Relaxed crystal structures

B2O3 (Pbca), relaxed in r2SCAN:
{"group": "Pbca", "cell": {"a": 7.85, "b": 4.564, "c": 4.128}, "sites": [["B", "8c", 0.1632, 0.9131, 0.9429], ["O", "4a", 0, 0, 0], ["O", "8c", 0.2942, 0.1195, 0.091]]}
